Relaxed structures: La2Pd3InSi4

One point defect at a time was put into La2Pd3InSi4: In-on-Si antisite (site 2 of 3); Si vacancy (site 3 of 3); Pd-on-La antisite. The perfect cell has 30 atoms. Its lattice was held, and the atoms relaxed.

A neutral In-on-Si antisite (site 2 of 3) in La2Pd3InSi4 (P-4m2), 30-atom cell, relaxed in r2SCAN:
{"group": "C222", "cell": {"a": 6.07, "b": 18.211, "c": 10.41}, "sites": [["In", "2b", 0, 0.5, 0], ["In", "2d", 0, 0, 0.5], ["In", "4g", 0, 0.1676, 0], ["La", "4k", 0.25, 0.25, 0.7397], ["La", "8l", 0.2481, 0.4151, 0.2577], ["Pd", "2a", 0, 0, 0], ["Pd", "4g", 0, 0.3333, 0], ["Pd", "4k", 0.25, 0.25, 0.3841], ["Pd", "8l", 0.2336, 0.4114, 0.6215], ["Si", "2c", 0, 0.5, 0.5], ["Si", "4h", 0, 0.1665, 0.5], ["Si", "4h", 0, 0.3298, 0.5], ["Si", "4k", 0.25, 0.25, 0.1506], ["Si", "8l", 0.2482, 0.083, 0.8513]]}

A neutral In-on-Si antisite (site 2 of 3) in La2Pd3InSi4 (P-4m2), 30-atom cell, relaxed in PBEsol:
{"group": "C222", "cell": {"a": 6.021, "b": 18.062, "c": 10.299}, "sites": [["In", "2b", 0, 0.5, 0], ["In", "2d", 0, 0, 0.5], ["In", "4g", 0, 0.1676, 0], ["La", "4k", 0.25, 0.25, 0.7402], ["La", "8l", 0.2485, 0.4153, 0.2575], ["Pd", "2a", 0, 0, 0], ["Pd", "4g", 0, 0.3333, 0], ["Pd", "4k", 0.25, 0.25, 0.3835], ["Pd", "8l", 0.2334, 0.4114, 0.6216], ["Si", "2c", 0, 0.5, 0.5], ["Si", "4h", 0, 0.1664, 0.5], ["Si", "4h", 0, 0.3297, 0.5], ["Si", "4k", 0.25, 0.25, 0.1508], ["Si", "8l", 0.2483, 0.083, 0.8511]]}

A neutral Si vacancy (site 3 of 3) in La2Pd3InSi4 (P-4m2), 30-atom cell, relaxed in r2SCAN:
29
Lattice="4.2924 4.2924 0 -8.5848 4.2924 0 0 0 10.4102" pbc="T T T"
Pd -4.292 4.292 0.011
In -2.146 6.439 0.008
Pd -0.006 4.47 0.143
Pd -4.287 8.407 0.143
Si 2.146 4.292 1.522
Si -2.149 4.232 1.55
Si -6.436 4.353 1.55
La -4.288 2.163 2.705
La -4.297 6.422 2.705
La 0 2.146 2.761
Pd -6.44 4.293 4.028
Pd -2.144 4.291 4.028
Pd 2.146 4.292 4.004
Si -2.224 2.136 5.223
Si -4.292 4.292 5.224
Si 0.011 4.382 5.217
Si -6.361 6.448 5.223
Si -2.146 6.439 5.219
Si -4.303 8.495 5.217
Pd 0 2.146 6.198
Pd -4.316 2.178 6.461
Pd -4.269 6.407 6.461
La 2.146 4.292 7.632
La -6.459 4.286 7.675
La -2.126 4.299 7.675
Si -4.193 2.179 8.922
Si -4.392 6.406 8.922
In -1.764 2.131 10.238
In 1.764 2.161 10.238

A neutral Si vacancy (site 3 of 3) in La2Pd3InSi4 (P-4m2), 30-atom cell, relaxed in PBEsol:
29
Lattice="4.2573 4.2573 0 -8.5145 4.2573 0 0 0 10.2986" pbc="T T T"
Pd -4.257 4.257 0.015
In -2.129 6.386 0.005
Pd -0.002 4.445 0.138
Pd -4.255 8.327 0.138
Si -2.139 4.188 1.532
Si -6.376 4.327 1.532
Si 2.129 4.257 1.504
La -4.254 2.141 2.682
La 0 2.129 2.727
La -4.26 6.373 2.682
Pd -6.393 4.263 3.976
Pd -2.122 4.252 3.976
Pd 2.129 4.257 3.957
Si -2.172 2.122 5.173
Si -4.257 4.257 5.161
Si 0.009 4.313 5.168
Si -6.342 6.393 5.173
Si -2.129 6.386 5.158
Si -4.267 8.459 5.168
Pd 0 2.129 6.225
Pd -4.271 2.154 6.384
Pd -4.244 6.361 6.384
La -6.404 4.236 7.591
La -2.11 4.279 7.591
La 2.129 4.257 7.552
Si -4.144 2.171 8.824
Si -4.371 6.343 8.824
In -1.714 2.116 10.1
In 1.714 2.142 10.1

A neutral Pd-on-La antisite in La2Pd3InSi4 (P-4m2), 30-atom cell, relaxed in r2SCAN:
30
Lattice="4.2924 4.2924 0 -8.5848 4.2924 0 0 0 10.4102" pbc="T T T"
In -2.106 2.145 0.033
In 2.106 2.147 0.033
Si -6.468 4.285 1.536
Si -2.117 4.3 1.536
Si 2.146 4.292 1.549
La -4.262 2.132 2.68
La -4.323 6.453 2.68
Pd 0 2.146 3.757
Pd -6.462 4.307 3.963
Pd -2.122 4.278 3.963
Pd 2.146 4.292 3.986
Si -4.292 4.292 5.135
Si -2.146 6.439 5.146
Si 0 0.079 5.194
Si -2.072 2.144 5.177
Si 2.072 2.148 5.177
Si 0 4.213 5.194
Pd -4.307 6.449 6.301
Pd 0.015 6.429 6.301
Pd 0 2.146 6.531
La -6.428 4.282 7.621
La -2.157 4.303 7.621
La 2.146 4.292 7.667
Si -4.263 2.146 8.782
Si -4.322 6.438 8.782
Si 0 2.146 8.885
Pd -4.292 4.292 10.332
Pd -0.016 4.334 10.326
Pd -4.276 8.543 10.326
In -2.146 6.439 10.351

A neutral Pd-on-La antisite in La2Pd3InSi4 (P-4m2), 30-atom cell, relaxed in PBEsol:
30
Lattice="4.2573 4.2573 0 -8.5145 4.2573 0 0 0 10.2986" pbc="T T T"
In -2.101 2.128 0.019
In 2.101 2.129 0.019
Si -6.419 4.252 1.519
Si -2.095 4.263 1.519
Si 2.129 4.257 1.53
La -4.233 2.121 2.652
La -4.281 6.393 2.652
Pd 0 2.129 3.69
Pd -2.099 4.235 3.918
Pd -6.416 4.279 3.918
Pd 2.129 4.257 3.932
Si -0.008 0.062 5.143
Si -2.071 2.12 5.13
Si 2.071 2.138 5.13
Si 0.008 4.196 5.143
Si -4.257 4.257 5.078
Si -2.129 6.386 5.089
Pd -4.25 2.125 6.246
Pd -4.264 6.39 6.246
Pd 0 2.129 6.449
La -6.378 4.249 7.549
La -2.136 4.265 7.549
La 2.129 4.257 7.593
Si -4.231 2.135 8.681
Si -4.283 6.379 8.681
Si 0 2.129 8.786
Pd -4.257 4.257 10.233
Pd -0.012 4.297 10.221
In -2.129 6.386 10.238
Pd -4.245 8.474 10.221
